Relaxed structures: F-43m AlP(110) on Fd-3m Si(110)

3 cells of AlP(110) on 3 of Si(110), with [1-1-2] along [1-1-2]; the film is strained by −0.6% and −0.6% in the plane and +0.5% along its normal. The learned potential PET-MAD placed the film on the substrate, for up to three pairs of terminations. DFT then relaxed up to 6 Å on each side of the interface, with the rest of the substrate held and the rest of the film rigid, and the same atoms of each slab alone.

The interface (30 Al, 6 H, 30 P and 72 Si atoms), relaxed in r2SCAN+rVV10:
138
Lattice="3.8403 5.431 0 -7.6806 5.431 0 0 0 56" pbc="T T F"
H 0.008 2.223 7.02
H -5.749 4.58 7.02
H -1.909 4.58 7.02
H 1.932 4.58 7.02
H -3.832 7.654 7.02
H 0.008 7.654 7.02
Si 0.008 1.355 8.237
Si -5.753 5.451 8.236
Si -1.913 5.451 8.236
Si 1.927 5.451 8.236
Si -3.832 6.786 8.237
Si 0.008 6.786 8.237
Si -3.835 2.723 10.136
Si 0.006 2.723 10.136
Si -5.754 4.077 10.135
Si -1.914 4.077 10.135
Si 1.927 4.077 10.135
Si -3.835 8.154 10.136
Si 0.004 1.359 12.049
Si -3.836 6.79 12.049
Si 0.004 6.79 12.049
Si -5.758 5.435 12.05
Si -1.918 5.435 12.05
Si 1.922 5.435 12.05
Si -3.84 2.716 13.963
Si 0 2.716 13.963
Si -5.76 4.073 13.963
Si -1.92 4.073 13.963
Si 1.92 4.073 13.963
Si -3.84 8.146 13.963
Si 0 1.358 15.884
Si -5.76 5.431 15.884
Si -1.92 5.431 15.884
Si 1.92 5.431 15.884
Si -3.84 6.789 15.884
Si 0 6.789 15.884
Si -3.84 2.716 17.804
Si 0 2.716 17.804
Si -5.76 4.073 17.804
Si -1.92 4.073 17.804
Si 1.92 4.073 17.804
Si -3.84 8.146 17.804
Si 0 1.358 19.724
Si -5.76 5.431 19.724
Si -1.92 5.431 19.724
Si 1.92 5.431 19.724
Si -3.84 6.789 19.724
Si 0 6.789 19.724
Si -3.84 2.716 21.644
Si 0 2.716 21.644
Si -5.76 4.073 21.644
Si -1.92 4.073 21.644
Si 1.92 4.073 21.644
Si -3.84 8.146 21.644
Si 0 1.358 23.564
Si -5.76 5.431 23.564
Si -1.92 5.431 23.564
Si 1.92 5.431 23.564
Si -3.84 6.789 23.564
Si 0 6.789 23.564
Si -5.725 4.077 25.437
Si -0.047 2.705 25.474
Si 1.894 4.03 25.491
Si -1.939 4.09 25.506
Si 0.009 8.133 25.478
Si -3.81 8.169 25.515
Si -5.693 5.557 27.227
Si -0.075 1.206 27.284
Si 1.827 5.329 27.439
Si -0.003 6.792 27.406
Si -1.913 5.431 27.464
Si -3.775 6.872 27.497
Si -5.644 4.311 29.117
Si -0.066 2.493 29.179
Si -1.912 3.957 29.324
Si -0.065 8.169 29.295
Si -3.755 8.404 29.35
Si 1.798 3.985 29.398
P -0.041 1.488 31.285
Al -6.079 5.204 31.341
P -1.455 4.885 31.373
Al -0.91 7.18 31.357
P -2.98 8.326 31.519
Al 0.645 3.785 31.564
Al 2.408 6.388 33.221
Al -2.821 4.419 33.275
P -4.805 5.682 33.298
P 0.391 7.589 33.292
Al -4.189 7.936 33.437
P 1.804 4.125 33.507
P -0.221 1.317 35.237
P -1.554 4.892 35.234
Al 0.394 3.584 35.297
Al -6.025 5.306 35.272
Al -0.857 7.142 35.259
P -2.804 8.464 35.279
P 1.679 3.986 37.207
Al -2.794 4.442 37.208
P -4.721 5.796 37.207
Al 2.327 6.252 37.208
P 0.399 7.606 37.207
Al -4.074 8.063 37.208
P -0.241 1.27 39.148
Al 0.406 3.537 39.148
P -1.521 4.891 39.148
Al -5.994 5.347 39.148
Al -0.874 7.157 39.148
P -2.801 8.512 39.148
P 1.679 3.986 41.088
Al -2.794 4.442 41.089
P -4.721 5.796 41.088
Al 2.327 6.252 41.089
P 0.399 7.606 41.088
Al -4.074 8.063 41.089
P -0.241 1.27 43.029
Al 0.406 3.537 43.029
P -1.521 4.891 43.029
Al -5.994 5.347 43.029
Al -0.874 7.157 43.029
P -2.801 8.512 43.029
Al -2.808 4.436 44.943
Al 2.312 6.247 44.943
Al -4.089 8.057 44.943
P 1.656 3.978 44.984
P -4.744 5.788 44.984
P 0.376 7.598 44.984
P -0.241 1.267 46.887
P -1.521 4.887 46.887
P -2.801 8.508 46.887
Al 0.41 3.534 46.985
Al -5.991 5.344 46.985
Al -0.87 7.154 46.985
Al -3.18 4.305 48.408
Al 1.94 6.115 48.408
Al -4.46 7.926 48.408
P 1.538 3.934 49.022
P -4.863 5.745 49.022
P 0.257 7.555 49.022

The strained slab of F-43m AlP(110) alone (30 Al and 30 P atoms), relaxed in r2SCAN+rVV10:
60
Lattice="3.8403 5.431 0 -7.6806 5.431 0 0 0 32" pbc="T T F"
P -0.386 1.217 7.082
P -1.665 4.838 7.082
P -2.945 8.459 7.082
Al 0.029 3.401 7.693
Al -6.372 5.212 7.693
Al -1.251 7.021 7.694
Al -2.788 4.441 9.121
Al 2.332 6.251 9.121
Al -4.068 8.061 9.121
P 1.68 3.984 9.223
P -4.72 5.794 9.223
P 0.4 7.605 9.223
P -0.27 1.258 11.127
P -1.55 4.879 11.127
P -2.83 8.499 11.127
Al 0.391 3.528 11.169
Al -6.01 5.339 11.169
Al -0.89 7.149 11.169
P 1.675 3.983 13.09
Al -2.798 4.439 13.091
P -4.725 5.793 13.09
Al 2.323 6.249 13.091
P 0.395 7.603 13.09
Al -4.078 8.059 13.091
P -0.245 1.267 15.031
Al 0.402 3.533 15.031
P -1.525 4.888 15.031
Al -5.998 5.344 15.031
Al -0.878 7.154 15.031
P -2.805 8.508 15.031
P 1.675 3.983 16.971
Al -2.798 4.439 16.972
P -4.725 5.793 16.971
Al 2.323 6.249 16.972
P 0.395 7.603 16.971
Al -4.078 8.059 16.972
P -0.245 1.267 18.912
Al 0.402 3.533 18.912
P -1.525 4.888 18.912
Al -5.998 5.344 18.912
Al -0.878 7.154 18.912
P -2.805 8.508 18.912
Al -2.812 4.433 20.826
Al 2.308 6.243 20.826
Al -4.093 8.054 20.826
P 1.652 3.974 20.867
P -4.748 5.785 20.867
P 0.372 7.595 20.867
P -0.245 1.263 22.77
P -1.525 4.884 22.77
P -2.805 8.505 22.77
Al 0.406 3.53 22.868
Al -5.995 5.341 22.868
Al -0.874 7.151 22.868
Al -3.184 4.302 24.291
Al 1.936 6.112 24.291
Al -4.464 7.922 24.291
P 1.534 3.931 24.905
P -4.867 5.741 24.905
P 0.253 7.551 24.905
